Relaxed structures from a DFT study of Cu(acac) adsorbed on Cu(111)

They can include metastable forms and reference structures, such as a clean host or a free molecule. Learned potentials proposed many of the starting structures, and made any amorphous part.

A slab (C5Cu65H7O2), relaxed in rev-vdW-DF2 with the first 32 atoms held:
79
Lattice="10.2041 0 0 -5.102 8.837 0 0 0 27.5" pbc="T T F"
Cu 1.276 0.736 6
Cu 3.826 0.736 6
Cu 6.378 0.736 6
Cu 8.929 0.736 6
Cu 0 2.946 6
Cu 2.551 2.946 6
Cu 5.102 2.946 6
Cu 7.653 2.946 6
Cu -1.276 5.155 6
Cu 1.275 5.155 6
Cu 3.826 5.155 6
Cu 6.378 5.155 6
Cu -2.551 7.364 6
Cu 0 7.364 6
Cu 2.551 7.364 6
Cu 5.102 7.364 6
Cu 0 0 8.083
Cu 2.551 0 8.083
Cu 5.102 0 8.083
Cu 7.653 0 8.083
Cu -1.276 2.209 8.083
Cu 1.275 2.209 8.083
Cu 3.826 2.209 8.083
Cu 6.378 2.209 8.083
Cu -2.551 4.418 8.083
Cu 0 4.418 8.083
Cu 2.551 4.418 8.083
Cu 5.102 4.418 8.083
Cu -3.827 6.628 8.083
Cu -1.276 6.628 8.083
Cu 1.276 6.628 8.083
Cu 3.826 6.628 8.083
Cu -0.027 1.483 10.134
Cu 2.52 1.484 10.131
Cu -1.304 3.699 10.139
Cu 3.796 3.699 10.139
Cu 6.347 3.702 10.142
Cu -2.582 5.915 10.138
Cu 5.073 5.915 10.135
Cu -1.308 8.118 10.15
Cu 1.247 8.117 10.148
Cu 5.067 1.488 10.156
Cu 7.629 1.489 10.16
Cu 1.245 3.725 10.178
Cu -0.006 5.899 10.188
Cu 2.499 5.902 10.182
Cu -3.858 8.124 10.151
Cu 3.799 8.12 10.151
Cu 1.242 0.743 12.236
Cu 3.782 0.756 12.232
Cu 6.343 0.76 12.219
Cu 8.903 0.758 12.238
Cu 2.553 2.948 12.16
Cu -0.074 2.953 12.162
Cu 5.08 2.969 12.202
Cu 7.602 2.97 12.208
Cu -1.329 5.181 12.176
Cu 3.811 5.183 12.172
Cu 6.341 5.18 12.205
Cu -2.59 7.384 12.206
Cu -0.041 7.406 12.199
Cu 2.525 7.407 12.198
Cu 5.069 7.383 12.209
Cu 1.247 5.19 12.459
Cu 1.232 2.331 14.093
C 1.303 5.266 14.71
H 1.331 6.349 14.87
O 2.676 3.337 15.11
O -0.159 3.407 15.124
C 2.533 4.59 15.086
C 0.045 4.651 15.095
H 3.702 6.42 15.083
H -1.004 6.556 15.133
H 4.634 4.912 15.4
H -2.041 5.101 15.361
C 3.684 5.435 15.571
C -1.064 5.553 15.578
H 3.567 5.596 16.656
H -0.971 5.66 16.672

A slab (C5Cu65H7O2), relaxed in rev-vdW-DF2 with the first 32 atoms held:
79
Lattice="10.2041 0 0 -5.102 8.837 0 0 0 27.5" pbc="T T F"
Cu 1.276 0.736 6
Cu 3.826 0.736 6
Cu 6.378 0.736 6
Cu 8.929 0.736 6
Cu 0 2.946 6
Cu 2.551 2.946 6
Cu 5.102 2.946 6
Cu 7.653 2.946 6
Cu -1.276 5.155 6
Cu 1.275 5.155 6
Cu 3.826 5.155 6
Cu 6.378 5.155 6
Cu -2.551 7.364 6
Cu 0 7.364 6
Cu 2.551 7.364 6
Cu 5.102 7.364 6
Cu 0 0 8.083
Cu 2.551 0 8.083
Cu 5.102 0 8.083
Cu 7.653 0 8.083
Cu -1.276 2.209 8.083
Cu 1.275 2.209 8.083
Cu 3.826 2.209 8.083
Cu 6.378 2.209 8.083
Cu -2.551 4.418 8.083
Cu 0 4.418 8.083
Cu 2.551 4.418 8.083
Cu 5.102 4.418 8.083
Cu -3.827 6.628 8.083
Cu -1.276 6.628 8.083
Cu 1.276 6.628 8.083
Cu 3.826 6.628 8.083
Cu 2.522 1.477 10.134
Cu 5.069 1.478 10.13
Cu -1.309 3.704 10.145
Cu 1.237 3.703 10.133
Cu 6.353 3.706 10.135
Cu -2.583 5.916 10.141
Cu -0.034 5.918 10.143
Cu 3.796 8.118 10.149
Cu -0.029 1.489 10.157
Cu 7.617 1.49 10.155
Cu 3.795 3.717 10.154
Cu 2.538 5.896 10.188
Cu 5.051 5.897 10.188
Cu -3.858 8.118 10.153
Cu -1.31 8.128 10.164
Cu 1.242 8.118 10.151
Cu 2.464 2.952 12.134
Cu 5.113 2.95 12.135
Cu 1.239 0.754 12.229
Cu 6.335 0.758 12.231
Cu 8.889 0.759 12.214
Cu -0.053 2.97 12.207
Cu 7.627 2.969 12.207
Cu -1.316 5.184 12.213
Cu 1.208 5.181 12.191
Cu 6.364 5.183 12.198
Cu -2.588 7.388 12.213
Cu -0.042 7.391 12.213
Cu 2.506 7.399 12.203
Cu 5.07 7.397 12.207
Cu 3.79 0.766 12.272
Cu 3.788 5.179 12.372
Cu 3.79 2.47 14.074
O 3.758 4.553 14.374
H 2.611 6.921 14.924
H 4.366 7.023 15.13
C 3.532 5.092 15.528
C 3.449 6.59 15.564
O 3.556 2.08 15.934
H 3.301 6.981 16.577
C 3.364 4.353 16.705
C 3.382 2.946 16.855
H 3.192 4.931 17.612
H 2.264 1.743 18.223
C 3.169 2.368 18.234
H 4.011 1.707 18.482
H 3.067 3.139 19.006

A slab (C5Cu65H7O2), relaxed in rev-vdW-DF2 with the first 32 atoms held:
79
Lattice="10.2041 0 0 -5.102 8.837 0 0 0 27.5" pbc="T T F"
Cu 1.276 0.736 6
Cu 3.826 0.736 6
Cu 6.378 0.736 6
Cu 8.929 0.736 6
Cu 0 2.946 6
Cu 2.551 2.946 6
Cu 5.102 2.946 6
Cu 7.653 2.946 6
Cu -1.276 5.155 6
Cu 1.275 5.155 6
Cu 3.826 5.155 6
Cu 6.378 5.155 6
Cu -2.551 7.364 6
Cu 0 7.364 6
Cu 2.551 7.364 6
Cu 5.102 7.364 6
Cu 0 0 8.083
Cu 2.551 0 8.083
Cu 5.102 0 8.083
Cu 7.653 0 8.083
Cu -1.276 2.209 8.083
Cu 1.275 2.209 8.083
Cu 3.826 2.209 8.083
Cu 6.378 2.209 8.083
Cu -2.551 4.418 8.083
Cu 0 4.418 8.083
Cu 2.551 4.418 8.083
Cu 5.102 4.418 8.083
Cu -3.827 6.628 8.083
Cu -1.276 6.628 8.083
Cu 1.276 6.628 8.083
Cu 3.826 6.628 8.083
Cu -0.033 1.499 10.143
Cu 7.622 1.498 10.141
Cu 3.796 3.699 10.149
Cu -2.58 5.896 10.133
Cu -0.033 5.896 10.13
Cu -3.864 8.121 10.133
Cu 1.252 8.124 10.134
Cu 3.794 8.123 10.145
Cu 2.538 1.478 10.188
Cu 5.051 1.478 10.188
Cu -1.309 3.709 10.164
Cu 1.243 3.699 10.151
Cu 6.346 3.699 10.153
Cu 2.515 5.908 10.155
Cu 5.073 5.907 10.158
Cu -1.307 8.136 10.154
Cu -2.637 7.37 12.135
Cu 0.011 7.368 12.134
Cu 1.21 0.763 12.192
Cu 6.365 0.765 12.197
Cu 8.889 0.765 12.213
Cu -0.041 2.972 12.213
Cu 2.506 2.981 12.203
Cu 5.071 2.979 12.206
Cu 7.617 2.97 12.213
Cu 1.234 5.176 12.231
Cu 3.788 5.178 12.214
Cu 6.341 5.173 12.229
Cu 2.526 7.388 12.206
Cu 5.05 7.388 12.207
Cu -1.312 5.184 12.272
Cu 3.79 0.761 12.371
Cu -1.311 6.886 14.074
O 3.773 0.132 14.37
H 2.709 2.525 14.956
H 4.471 2.588 15.11
C 3.611 0.676 15.532
C 3.558 2.175 15.571
O -1.487 6.5 15.941
H 3.45 2.568 16.588
C -1.617 8.777 16.717
C -1.609 7.37 16.867
H 3.362 0.521 17.63
H -2.658 6.153 18.279
C -1.766 6.796 18.255
H -0.902 6.153 18.478
H -1.855 7.568 19.028

A slab (C5Cu65H7O2), relaxed in rev-vdW-DF2 with the first 32 atoms held:
79
Lattice="10.2041 0 0 -5.102 8.837 0 0 0 27.5" pbc="T T F"
Cu 1.276 0.736 6
Cu 3.826 0.736 6
Cu 6.378 0.736 6
Cu 8.929 0.736 6
Cu 0 2.946 6
Cu 2.551 2.946 6
Cu 5.102 2.946 6
Cu 7.653 2.946 6
Cu -1.276 5.155 6
Cu 1.275 5.155 6
Cu 3.826 5.155 6
Cu 6.378 5.155 6
Cu -2.551 7.364 6
Cu 0 7.364 6
Cu 2.551 7.364 6
Cu 5.102 7.364 6
Cu 0 0 8.083
Cu 2.551 0 8.083
Cu 5.102 0 8.083
Cu 7.653 0 8.083
Cu -1.276 2.209 8.083
Cu 1.275 2.209 8.083
Cu 3.826 2.209 8.083
Cu 6.378 2.209 8.083
Cu -2.551 4.418 8.083
Cu 0 4.418 8.083
Cu 2.551 4.418 8.083
Cu 5.102 4.418 8.083
Cu -3.827 6.628 8.083
Cu -1.276 6.628 8.083
Cu 1.276 6.628 8.083
Cu 3.826 6.628 8.083
Cu -1.306 3.688 10.123
Cu 1.239 3.698 10.148
Cu 6.345 3.694 10.14
Cu -2.585 5.91 10.124
Cu -0.026 5.915 10.133
Cu 2.525 5.912 10.145
Cu 1.243 8.121 10.149
Cu 3.793 8.123 10.147
Cu -0.032 1.492 10.151
Cu 2.537 1.48 10.184
Cu 5.054 1.488 10.187
Cu 7.619 1.501 10.153
Cu 3.798 3.698 10.16
Cu 5.074 5.907 10.153
Cu -3.857 8.119 10.154
Cu -1.304 8.133 10.187
Cu -1.276 5.177 12.124
Cu 1.21 0.756 12.207
Cu 6.367 0.755 12.185
Cu 8.887 0.761 12.216
Cu -0.049 2.971 12.222
Cu 2.498 2.989 12.201
Cu 5.078 2.998 12.218
Cu 7.61 2.972 12.24
Cu 1.254 5.176 12.203
Cu 3.783 5.186 12.219
Cu 6.323 5.178 12.222
Cu -2.609 7.355 12.187
Cu -0.012 7.361 12.212
Cu 2.52 7.386 12.215
Cu 5.053 7.388 12.212
Cu 3.765 0.752 12.334
Cu -2.469 4.569 14.085
O 4.202 0.847 14.277
H -2.061 7.437 14.454
C -1.116 7.467 15.014
C -0.5 8.739 15.049
H 1.588 8.732 15.542
O -1.54 5.227 15.591
C -0.788 6.266 15.681
C 5.743 0.279 15.96
H 5.812 1.373 15.991
H 1.346 6.473 16.008
C 0.456 6.072 16.512
H 0.59 5 16.69
H 0.532 8.719 16.976
H 0.365 6.578 17.485

A slab (C5Cu65H7O2), relaxed in rev-vdW-DF2 with the first 32 atoms held:
79
Lattice="10.2041 0 0 -5.102 8.837 0 0 0 27.5" pbc="T T F"
Cu 1.276 0.736 6
Cu 3.826 0.736 6
Cu 6.378 0.736 6
Cu 8.929 0.736 6
Cu 0 2.946 6
Cu 2.551 2.946 6
Cu 5.102 2.946 6
Cu 7.653 2.946 6
Cu -1.276 5.155 6
Cu 1.275 5.155 6
Cu 3.826 5.155 6
Cu 6.378 5.155 6
Cu -2.551 7.364 6
Cu 0 7.364 6
Cu 2.551 7.364 6
Cu 5.102 7.364 6
Cu 0 0 8.083
Cu 2.551 0 8.083
Cu 5.102 0 8.083
Cu 7.653 0 8.083
Cu -1.276 2.209 8.083
Cu 1.275 2.209 8.083
Cu 3.826 2.209 8.083
Cu 6.378 2.209 8.083
Cu -2.551 4.418 8.083
Cu 0 4.418 8.083
Cu 2.551 4.418 8.083
Cu 5.102 4.418 8.083
Cu -3.827 6.628 8.083
Cu -1.276 6.628 8.083
Cu 1.276 6.628 8.083
Cu 3.826 6.628 8.083
Cu -0.039 1.488 10.128
Cu 2.521 1.484 10.124
Cu 1.245 3.692 10.133
Cu 2.527 5.911 10.14
Cu 5.075 5.907 10.138
Cu -3.868 8.116 10.131
Cu 3.795 8.125 10.148
Cu 5.068 1.49 10.161
Cu 7.626 1.488 10.154
Cu -1.297 3.716 10.191
Cu 3.795 3.697 10.152
Cu 6.35 3.695 10.151
Cu -2.567 5.901 10.167
Cu -0.033 5.911 10.181
Cu -1.303 8.114 10.171
Cu 1.23 8.111 10.175
Cu 1.228 0.726 12.178
Cu 3.77 0.78 12.228
Cu 6.349 0.768 12.215
Cu 8.9 0.755 12.234
Cu -0.019 2.935 12.216
Cu 2.543 2.955 12.203
Cu 5.074 2.967 12.218
Cu 7.615 2.957 12.216
Cu 1.301 5.143 12.166
Cu 3.805 5.175 12.213
Cu 6.327 5.167 12.204
Cu -2.648 7.405 12.17
Cu 2.53 7.383 12.207
Cu 5.047 7.372 12.211
Cu -1.316 5.153 12.286
Cu -0.023 7.425 12.26
O -0.784 6.369 13.933
Cu 1.323 2.079 14.116
H -0.286 4.027 14.548
C -0.01 6.066 14.946
C 0.253 4.724 15.202
H 1.605 7.419 15.348
H -0.018 8.137 15.438
C 0.567 7.242 15.681
O 1.505 2.867 15.856
C 1.217 4.102 16.033
H 2.682 5.534 16.681
H 0.58 7.095 16.768
C 1.984 4.803 17.12
H 2.564 4.06 17.679
H 1.321 5.348 17.806
